Relaxed structures: Fm-3m NbN(100) on Pnma Mg2SiO4(100)

6 cells of NbN(100) on 2 of Mg2SiO4(100), with [011] along [010]; the film is strained by +1.5% and −4.6% in the plane and +0.8% along its normal. The learned potential PET-MAD placed the film on the substrate, for up to three pairs of terminations. DFT then relaxed up to 6 Å on each side of the interface, with the rest of the substrate held and the rest of the film rigid, and the same atoms of each slab alone.

The interface (32 Mg, 36 N, 36 Nb, 64 O and 16 Si atoms), relaxed in r2SCAN+rVV10:
184
Lattice="0 5.9408 0 -9.4787 0 0 0 0 46.08" pbc="T T F"
Mg -7.301 4.458 6.823
Mg -2.562 4.458 6.823
O -8.155 0.153 7.037
O -3.416 0.153 7.037
O -8.153 2.82 7.039
O -3.414 2.82 7.039
Si -7.503 1.486 7.712
Si -2.764 1.486 7.712
O -5.915 1.486 7.87
O -1.175 1.486 7.87
O -6.012 4.456 8.215
O -1.272 4.456 8.215
Mg -4.775 0.046 8.7
Mg -0.036 0.046 8.7
Mg -4.774 2.926 8.7
Mg -0.035 2.926 8.7
O -8.211 1.485 9.231
O -3.471 1.485 9.231
O -8.364 4.456 9.615
O -3.624 4.456 9.615
Si -6.756 4.456 9.72
Si -2.016 4.456 9.72
O -6.049 3.16 10.405
O -1.31 3.16 10.405
O -6.048 5.751 10.407
O -1.308 5.751 10.407
Mg -7.089 1.485 10.95
Mg -2.35 1.485 10.95
Mg -9.43 4.456 11.52
Mg -4.69 4.456 11.52
O -8.416 0.187 12.126
O -3.677 0.187 12.126
O -8.416 2.784 12.126
O -3.677 2.784 12.126
Si -9.132 1.485 12.829
Si -4.392 1.485 12.829
O -6.008 1.485 12.854
O -1.268 1.485 12.854
O -5.793 4.456 13.231
O -1.053 4.456 13.231
Mg -7.109 0 13.78
Mg -2.37 0 13.78
Mg -7.109 2.97 13.78
Mg -2.37 2.97 13.78
O -8.425 1.485 14.329
O -3.686 1.485 14.329
O -8.21 4.456 14.707
Si -5.087 4.456 14.732
O -3.471 4.456 14.707
Si -0.347 4.456 14.732
O -5.802 3.157 15.434
O -1.063 3.157 15.434
O -5.802 5.754 15.434
O -1.063 5.754 15.434
Mg -4.78 1.485 16.042
Mg -0.041 1.485 16.042
Mg -7.15 4.456 16.576
Mg -2.41 4.456 16.576
O -8.172 0.187 17.184
O -3.432 0.187 17.184
O -8.172 2.784 17.184
O -3.432 2.784 17.184
Si -7.456 1.485 17.887
O -5.841 1.485 17.912
Si -2.717 1.485 17.887
O -1.101 1.485 17.912
O -6.056 4.456 18.289
O -1.316 4.456 18.289
Mg -4.739 0 18.838
Mg 0 0 18.838
Mg -4.739 2.97 18.838
Mg 0 2.97 18.838
O -8.162 1.485 19.387
O -3.423 1.485 19.387
O -8.377 4.456 19.764
Si -6.762 4.456 19.789
O -3.638 4.456 19.764
Si -2.022 4.456 19.789
O -6.046 3.157 20.492
O -1.307 3.157 20.492
O -6.046 5.754 20.492
O -1.307 5.754 20.492
Mg -7.059 1.485 21.119
Mg -2.323 1.485 21.06
Mg -9.42 4.457 21.669
Mg -4.755 4.456 21.682
O -3.713 0.191 22.142
O -3.711 2.781 22.138
O -8.379 0.18 22.266
O -8.383 2.789 22.268
Si -9.101 1.483 22.924
Si -4.396 1.487 22.853
O -1.233 1.486 22.94
O -5.998 1.485 23.063
O -1.025 4.463 23.407
O -5.891 4.452 23.52
Mg -2.377 3.016 23.79
Mg -2.379 5.901 23.796
Mg -7.159 3.006 24.054
Mg -7.153 5.905 24.062
O -3.558 1.489 24.278
O -8.441 1.484 24.469
O -3.487 4.457 24.564
O -8.34 4.453 24.966
Si -5.024 4.457 24.951
Si -0.478 4.455 24.992
O -1.236 3.121 25.584
O -1.231 5.785 25.602
O -5.573 3.121 25.729
O -5.573 5.803 25.709
Mg -4.541 1.492 25.836
Mg -0.286 1.488 25.881
N -3.613 1.485 27.663
N -3.64 4.458 27.719
N -6.729 1.464 27.912
N -0.413 1.505 27.906
Nb -2.044 3.056 28.022
N -0.349 4.423 28.011
N -6.778 4.477 28.047
Nb -1.98 5.856 28.039
Nb -5.236 3.023 28.114
Nb -5.192 5.882 28.103
Nb -8.283 0.001 28.277
Nb -8.245 2.972 28.274
Nb -3.595 1.477 29.948
Nb -3.57 4.447 29.988
Nb -0.45 1.368 30.123
Nb -6.711 1.572 30.198
N -1.99 2.958 30.197
Nb -0.464 4.591 30.209
N -2.119 0.017 30.286
N -5.043 2.946 30.346
Nb -6.715 4.3 30.276
N -5.174 5.925 30.284
N -8.465 2.964 30.363
N -8.202 5.919 30.369
N -3.593 1.473 32.338
N -3.543 4.446 32.275
N -0.564 1.475 32.39
N -6.619 1.476 32.452
N -6.803 4.441 32.493
N -0.412 4.443 32.46
Nb -8.347 0.122 32.588
Nb -8.355 2.825 32.587
Nb -5.095 3.033 32.617
Nb -2.065 2.985 32.619
Nb -5.098 5.858 32.602
Nb -2.06 5.902 32.627
Nb -6.737 1.473 34.724
Nb -3.578 1.473 34.724
Nb -0.418 1.473 34.724
N -8.317 2.958 34.724
N -5.157 2.958 34.724
N -1.998 2.958 34.724
Nb -6.737 4.444 34.724
Nb -3.578 4.444 34.724
Nb -0.418 4.444 34.724
N -8.317 5.929 34.724
N -5.157 5.929 34.724
N -1.998 5.929 34.724
N -6.737 1.471 36.898
N -3.577 1.471 36.898
N -0.417 1.471 36.898
N -6.737 4.441 36.898
N -3.577 4.441 36.898
N -0.417 4.441 36.898
Nb -8.317 2.956 37.105
Nb -5.157 2.956 37.105
Nb -1.998 2.956 37.105
Nb -8.317 5.926 37.105
Nb -5.157 5.926 37.105
Nb -1.998 5.926 37.105
Nb -6.733 1.469 39.038
Nb -3.574 1.469 39.038
Nb -0.414 1.469 39.038
Nb -6.733 4.44 39.038
Nb -3.574 4.44 39.038
Nb -0.414 4.44 39.038
N -8.311 2.956 39.32
N -5.152 2.956 39.32
N -1.992 2.956 39.32
N -8.311 5.926 39.32
N -5.152 5.926 39.32
N -1.992 5.926 39.32

The strained slab of Fm-3m NbN(100) alone (36 N and 36 Nb atoms), relaxed in r2SCAN+rVV10:
72
Lattice="0 5.9408 0 -9.4787 0 0 0 0 25.6" pbc="T T F"
N -7.095 1.494 7.001
N -3.965 1.495 7.005
N -7.11 4.447 7
N -3.95 4.444 7.005
N -0.787 1.46 7.067
N -0.788 4.479 7.07
Nb -5.535 2.975 7.343
Nb -8.638 0.004 7.371
Nb -2.418 0.005 7.376
Nb -8.693 2.968 7.383
Nb -2.364 2.967 7.382
Nb -5.531 5.933 7.369
Nb -7.106 1.43 9.325
Nb -3.909 1.427 9.319
Nb -0.771 4.32 9.342
Nb -7.059 4.513 9.333
Nb -3.952 4.511 9.337
Nb -0.767 1.597 9.372
N -5.507 2.957 9.445
N -5.503 0.023 9.54
N -8.563 2.98 9.519
N -2.451 2.974 9.526
N -8.757 5.927 9.484
N -2.259 5.93 9.485
N -7.206 1.486 11.566
N -3.919 1.479 11.583
N -0.813 1.498 11.616
N -0.833 4.439 11.568
N -7.075 4.469 11.601
N -4.034 4.471 11.583
Nb -5.583 0.1 11.828
Nb -5.571 2.899 11.808
Nb -8.72 3.018 11.812
Nb -2.45 3.018 11.827
Nb -8.758 5.898 11.815
Nb -2.394 5.897 11.803
N -8.472 0.003 13.911
N -5.312 0.003 13.911
N -2.152 0.003 13.911
Nb -6.892 1.488 13.911
Nb -3.732 1.488 13.911
Nb -0.573 1.488 13.911
N -8.472 2.973 13.911
N -5.312 2.973 13.911
N -2.152 2.973 13.911
Nb -6.892 4.458 13.911
Nb -3.732 4.458 13.911
Nb -0.573 4.458 13.911
N -6.891 1.486 16.085
N -3.732 1.486 16.085
N -0.572 1.486 16.085
N -6.891 4.456 16.085
N -3.732 4.456 16.085
N -0.572 4.456 16.085
Nb -8.472 0.001 16.293
Nb -5.312 0.001 16.293
Nb -2.153 0.001 16.293
Nb -8.472 2.971 16.293
Nb -5.312 2.971 16.293
Nb -2.153 2.971 16.293
Nb -6.888 1.484 18.225
Nb -3.728 1.484 18.225
Nb -0.569 1.484 18.225
Nb -6.888 4.455 18.225
Nb -3.728 4.455 18.225
Nb -0.569 4.455 18.225
N -8.466 0.001 18.507
N -5.306 0.001 18.507
N -2.147 0.001 18.507
N -8.466 2.971 18.507
N -5.306 2.971 18.507
N -2.147 2.971 18.507
